Relaxed surfaces of ZrN2Zn (P3m1)

Miller indices refer to the conventional cell with roughly a = 3.3 Å, c = 5.2 Å. A slab's termination, or an adsorbate's site, needn't be the most stable one. Unless it was free, the lattice is the bulk crystal's, which may come from another functional.

A (11-20) slab (14 N, 7 Zn and 7 Zr atoms), relaxed in r2SCAN+rVV10:
28
Lattice="5.2286 0 0 0 5.6164 0 0 0 24.7278" pbc="T T F"
Zn 2.543 3.003 7.278
N 0.986 3.948 7.345
N 3.898 1.791 7.547
Zr 5.121 0.055 7.606
Zr 0.028 2.92 8.944
N 1.029 1.002 8.999
N 4.033 4.764 9.122
Zn 2.943 0.917 9.195
Zr 0.159 0.071 10.743
N 3.982 1.93 10.741
N 1.086 3.793 10.687
Zn 3.001 3.757 10.752
N 1.126 1.006 12.364
Zn 3.043 1 12.364
Zr 0.137 2.888 12.364
N 4.027 4.747 12.364
Zr 0.159 0.071 13.984
N 3.982 1.93 13.987
N 1.086 3.793 14.041
Zn 3.001 3.757 13.976
Zn 2.943 0.917 15.532
N 4.033 4.764 15.606
N 1.029 1.002 15.728
Zr 0.028 2.92 15.784
Zr 5.121 0.055 17.122
N 3.898 1.791 17.18
N 0.986 3.948 17.382
Zn 2.543 3.003 17.45

A (11-20) slab (22 N, 11 Zn and 11 Zr atoms), relaxed in r2SCAN+rVV10 with the first 12 atoms held:
44
Lattice="5.2286 0 0 0 5.6164 0 0 0 31.2131" pbc="T T F"
Zr 0.045 0 13.985
N 3.931 1.872 13.985
N 1.012 3.744 13.985
Zn 2.933 3.744 13.985
N 1.012 0.936 15.607
Zn 2.933 0.936 15.607
Zr 0.045 2.808 15.607
N 3.931 4.68 15.607
Zr 0.045 0 17.228
N 3.931 1.872 17.228
N 1.012 3.744 17.228
Zn 2.933 3.744 17.228
Zn 2.438 2.95 7.255
N 0.878 3.891 7.312
N 3.788 1.733 7.527
Zr 5.015 0 7.58
Zr 5.152 2.864 8.905
N 0.922 0.945 8.973
N 3.925 4.703 9.088
Zn 2.835 0.859 9.177
N 0.987 3.733 10.646
Zr 0.049 0.01 10.724
N 3.879 1.869 10.73
Zn 2.9 3.704 10.736
N 1.023 0.937 12.334
Zr 0.046 2.819 12.298
N 3.921 4.681 12.325
Zn 2.94 0.943 12.371
Zn 2.94 0.943 18.842
N 1.023 0.937 18.879
Zr 0.046 2.819 18.915
N 3.921 4.681 18.888
Zr 0.049 0.01 20.489
N 3.879 1.869 20.483
Zn 2.9 3.704 20.477
N 0.987 3.733 20.567
Zn 2.835 0.859 22.036
N 3.925 4.703 22.125
N 0.922 0.945 22.24
Zr 5.152 2.864 22.308
Zr 5.015 0 23.633
N 3.788 1.733 23.686
N 0.878 3.891 23.901
Zn 2.438 2.95 23.958
